Relaxed surfaces of La2Pt6Si (P4mm)

Miller indices refer to the conventional cell with roughly a = 4.1 Å, c = 9.4 Å. A slab's termination, or an adsorbate's site, needn't be the most stable one. Unless it was free, the lattice is the bulk crystal's, which may come from another functional.

A (001) slab (La2Pt6Si), relaxed in RPBE with the first 4 atoms held:
9
Lattice="4.2284 0 0 0 4.2284 0 0 0 23.1968" pbc="T T F"
Pt 2.114 0 10.01
Pt 0 2.114 10.01
Pt 0 0 11.859
La 2.114 2.114 12.443
La 2.114 2.114 7.686
Pt 0 0 8.074
Si 0 0 14.152
Pt 2.114 0 15.236
Pt 0 2.114 15.236

A (001) slab (La2Pt6Si), relaxed in RPBE with the first 5 atoms held:
9
Lattice="4.2284 0 0 0 4.2284 0 0 0 23.1968" pbc="T T F"
La 2.114 2.114 6.436
Pt 0 0 6.824
Pt 2.114 0 8.76
Pt 0 2.114 8.76
Pt 0 0 10.609
La 2.114 2.114 11.357
Si 0 0 12.911
Pt 2.114 0 14.005
Pt 0 2.114 14.005

A (001) slab with O added as an adsorbate (La4OPt12Si2), relaxed in RPBE with the first 10 atoms held:
19
Lattice="4.2284 4.2284 0 -4.2284 4.2284 0 0 0 23.1968" pbc="T T F"
Pt 0 2.114 6.71
Pt -2.114 4.228 6.71
Pt 2.114 4.228 6.71
Pt 0 6.343 6.71
Si 0 0 7.795
Si 0 4.228 7.795
La -2.114 2.114 9.504
La 2.114 2.114 9.504
Pt 0 0 10.087
Pt 0 4.228 10.087
Pt 2.124 4.228 11.948
Pt 0.02 2.107 11.96
Pt -2.151 4.228 11.978
Pt 0.02 6.35 11.96
Pt -4.07 4.228 13.837
Pt -0.088 4.228 13.77
La 2.153 2.295 14.44
La 2.153 6.161 14.44
O 2.927 4.228 15.424

A (001) slab with O added as an adsorbate (La4OPt12Si2), relaxed in RPBE with the first 10 atoms held:
19
Lattice="4.2284 4.2284 0 -4.2284 4.2284 0 0 0 23.1968" pbc="T T F"
Pt 0 2.114 6.71
Pt -2.114 4.228 6.71
Pt 2.114 4.228 6.71
Pt 0 6.343 6.71
Si 0 0 7.795
Si 0 4.228 7.795
La -2.114 2.114 9.504
La 2.114 2.114 9.504
Pt 0 0 10.087
Pt 0 4.228 10.087
Pt -2.114 4.228 11.894
Pt -0.001 2.114 11.958
Pt 0.001 6.343 11.958
Pt 2.114 4.229 12.077
Pt -4.226 4.228 13.834
Pt -0.003 4.228 13.834
La -2.114 2.138 14.372
La -2.114 6.319 14.37
O -2.114 4.228 15.272

A (001) slab with CO added as an adsorbate (CLa4OPt12Si2), relaxed in RPBE with the first 10 atoms held:
20
Lattice="4.2284 4.2284 0 -4.2284 4.2284 0 0 0 23.1968" pbc="T T F"
Pt 0 2.114 6.71
Pt -2.114 4.228 6.71
Pt 2.114 4.228 6.71
Pt 0 6.343 6.71
Si 0 0 7.795
Si 0 4.228 7.795
La -2.114 2.114 9.504
La 2.114 2.114 9.504
Pt 0 0 10.087
Pt 0 4.228 10.087
Pt 0 2.116 11.982
Pt -2.112 4.228 11.982
Pt 2.112 4.228 11.982
Pt 0 6.34 11.982
Pt 0 4.228 13.934
Pt 0 8.456 13.855
La -2.114 2.114 14.222
La 2.114 2.113 14.222
C 0.001 8.454 15.711
O 0.004 8.45 16.897
